Relaxed surfaces of AlCu3Te4 (I-42m)

Miller indices refer to the conventional cell with roughly a = 6.1 Å, c = 12.0 Å. A slab's termination, or an adsorbate's site, needn't be the most stable one. Unless it was free, the lattice is the bulk crystal's, which may come from another functional.

A (001) slab (3 Al, 9 Cu and 12 Te atoms), relaxed in r2SCAN+rVV10:
24
Lattice="5.869 0 0 0 5.869 0 0 0 32.2165" pbc="T T F"
Te 4.342 1.459 8.533
Te 1.527 4.41 8.533
Cu 0 2.935 9.976
Al 0 0 10.052
Cu 2.935 2.935 10.074
Te 1.547 1.465 11.673
Te 4.322 4.404 11.673
Cu 0 2.935 13.049
Cu 2.935 0 13.22
Te 4.467 1.451 14.575
Te 1.402 4.418 14.575
Cu 0 0 16.108
Al 2.935 2.935 16.108
Te 1.402 1.451 17.642
Te 4.467 4.418 17.642
Cu 2.935 0 18.997
Cu 0 2.935 19.168
Te 4.322 1.465 20.544
Te 1.547 4.404 20.544
Cu 2.935 2.935 22.142
Al 0 0 22.165
Cu 0 2.935 22.24
Te 1.527 1.459 23.684
Te 4.342 4.41 23.684

A (001) slab (3 Al, 9 Cu and 12 Te atoms), relaxed in r2SCAN+rVV10 with the first 12 atoms held:
24
Lattice="5.869 0 0 0 5.869 0 0 0 30.7557" pbc="T T F"
Te 1.425 1.425 11.655
Te 4.444 4.444 11.655
Cu 2.935 0 13.116
Cu 0 2.935 13.116
Te 4.36 1.509 14.576
Te 1.509 4.36 14.576
Al 0 0 16.108
Cu 2.935 2.935 16.108
Te 1.509 1.509 17.64
Te 4.36 4.36 17.64
Cu 2.935 0 19.101
Cu 0 2.935 19.101
Cu 2.935 0 7.429
Cu 0 2.935 7.429
Te 4.449 1.42 8.573
Te 1.42 4.449 8.573
Cu 0 0 10.139
Al 2.935 2.935 10.133
Te 4.449 1.42 20.538
Te 1.42 4.449 20.538
Cu 0 0 22.107
Al 2.935 2.935 22.11
Te 1.431 1.431 23.583
Te 4.438 4.438 23.583

A (112) slab (4 Al, 12 Cu and 16 Te atoms), relaxed in r2SCAN+rVV10 with the first 16 atoms held:
32
Lattice="7.2835 0 0 0 8.3001 0 0 0 25.3723" pbc="T T F"
Te 3.66 2.016 10.549
Te 0.11 4.15 10.54
Te 3.66 6.284 10.549
Te 0.043 0 10.638
Cu 4.919 0 11.421
Cu 1.277 2.075 11.421
Al 4.919 4.15 11.421
Cu 1.277 6.225 11.421
Te 5.029 0 13.951
Te 1.295 2.134 13.959
Te 4.962 4.15 14.048
Te 1.295 6.166 13.959
Al 2.554 0 14.832
Cu 6.196 2.075 14.832
Cu 2.554 4.15 14.832
Cu 6.196 6.225 14.832
Te 2.549 0 7.087
Te 6.148 2.126 7.085
Te 6.148 6.174 7.085
Te 2.532 4.15 7.494
Al 0.084 0 8.005
Cu 3.774 2.028 7.995
Cu 0.1 4.15 7.999
Cu 3.774 6.272 7.995
Al 0.485 4.15 16.36
Cu 4.141 2.138 16.577
Cu 4.141 6.162 16.577
Cu 0.472 0 17.034
Te 2.945 0 17.411
Te 6.509 2.123 17.48
Te 2.879 4.15 17.487
Te 6.509 6.177 17.48

A (101) slab (6 Al, 18 Cu and 24 Te atoms), relaxed in r2SCAN+rVV10:
48
Lattice="5.869 0 0 0 13.3323 0 0 0 30.0693" pbc="T T F"
Te 4.362 3.471 7.495
Te 2.049 10.732 7.88
Cu 5.358 1.645 8.858
Te 1.622 6.252 8.888
Cu 2.58 8.593 8.98
Te 4.279 12.645 9.054
Cu 5.342 4.966 9.258
Al 2.91 4.04 9.572
Al 0.21 10.839 9.776
Te 1.431 1.971 10.421
Te 4.604 8.734 10.456
Cu 0.129 6.638 10.968
Cu 3.049 0.1 11.114
Te 4.408 4.747 11.735
Te 1.56 11.526 11.914
Cu 3.014 9.465 12.302
Cu 0.056 2.8 12.385
Te 1.551 7.462 12.92
Te 4.461 0.83 13.079
Cu 2.933 5.497 13.702
Cu 5.857 12.158 13.774
Te 4.383 10.184 14.325
Te 1.436 3.553 14.376
Al 0.023 8.13 14.962
Al 2.957 1.534 15.107
Te 4.37 6.111 15.694
Te 1.448 12.813 15.744
Cu 2.922 10.838 16.295
Cu 5.868 4.167 16.368
Te 1.526 8.834 16.99
Te 4.486 2.202 17.149
Cu 2.99 6.864 17.685
Cu 0.079 0.199 17.767
Te 4.494 11.471 18.155
Te 1.473 4.917 18.334
Cu 0.115 9.564 18.956
Cu 3.064 3.026 19.101
Te 1.669 0.93 19.613
Te 4.366 7.693 19.649
Al 3.145 12.157 20.293
Al 5.845 5.624 20.497
Cu 2.407 4.698 20.811
Te 1.344 10.351 21.015
Cu 5.515 1.071 21.089
Te 4.557 3.412 21.181
Cu 2.424 8.019 21.212
Te 4.983 12.265 22.189
Te 1.428 6.193 22.574

A (114) slab (5 Al, 15 Cu and 20 Te atoms), relaxed in r2SCAN+rVV10 with the first 16 atoms held:
40
Lattice="8.3001 0 0 4.15 10.2331 0 0 0 25.2756" pbc="T T F"
Cu 4.15 7.002 10.8
Al 8.3 7.002 10.8
Te 8.3 9.629 10.794
Te 4.15 9.533 10.863
Cu 2.075 0.202 12.014
Cu 6.225 0.202 12.014
Te 2.016 2.74 11.985
Te 6.284 2.74 11.985
Al 4.15 3.636 13.227
Cu 8.3 3.636 13.227
Te 4.15 6.263 13.222
Te 8.3 6.167 13.291
Cu 6.225 7.069 14.441
Cu 10.375 7.069 14.441
Te 6.284 9.607 14.412
Te 10.316 9.607 14.412
Te 6.176 9.736 6.915
Te 10.379 9.77 6.914
Te 8.286 2.874 8.185
Cu 4.124 0.182 8.284
Al 8.284 0.268 8.38
Te 4.129 2.642 8.605
Cu 9.536 8.267 8.695
Cu 6.969 8.296 8.769
Cu 1.993 3.51 9.553
Cu 6.273 3.493 9.561
Te 6.158 6.069 9.59
Te 10.432 6.092 9.553
Cu 1.99 4.37 15.041
Al 8.27 0.307 15.646
Te 4.086 2.849 15.699
Te 8.247 2.943 15.692
Cu 4.15 0.186 15.779
Cu 6.129 4.324 15.851
Al 8.583 7.875 16.482
Te 10.459 6.101 16.93
Te 6.375 6.527 17.045
Cu 4.137 7.649 17.083
Te 11.885 9.822 18.149
Te 9.027 9.862 18.192

A (213) slab (5 Al, 15 Cu and 20 Te atoms), relaxed in r2SCAN+rVV10 with the first 16 atoms held:
40
Lattice="7.2835 0 0 2.3646 12.9087 0 0 0 24.9853" pbc="T T F"
Te 1.295 0.487 10.451
Al 4.919 11.107 10.729
Te 4.962 2.408 11.069
Cu 6.196 0.199 11.277
Te 1.295 4.375 11.516
Cu 2.554 2.2 11.825
Te 5.029 6.436 12.072
Cu 6.196 4.202 12.373
Te 8.579 8.492 12.643
Al 2.554 6.203 12.921
Te 4.962 10.413 13.262
Cu 6.196 8.204 13.47
Te 8.579 12.381 13.709
Cu 2.554 10.206 14.018
Te 2.665 1.532 14.265
Cu 6.196 12.207 14.566
Te 3.977 1.334 7.051
Te 7.538 3.451 7.571
Te 3.835 5.462 8.222
Cu 1.867 1.701 8.306
Al 5.103 3.196 8.51
Cu 1.466 5.097 9.07
Te 7.466 7.232 9.115
Te 3.787 9.374 9.149
Cu 3.82 0.575 9.465
Cu 5.041 7.204 9.644
Te 7.42 11.275 9.858
Cu 8.767 9.087 10.174
Cu 3.828 3.631 14.929
Te 6.33 3.71 14.862
Cu 4.094 8.149 14.998
Al 7.46 1.334 15.191
Cu 7.603 5.857 15.201
Te 2.818 5.855 15.495
Al 7.745 10.158 15.626
Te 6.436 7.896 16.071
Te 2.885 9.681 16.643
Cu 3.958 11.946 16.932
Te 6.468 11.853 17.162
Te 7.14 0.647 17.644
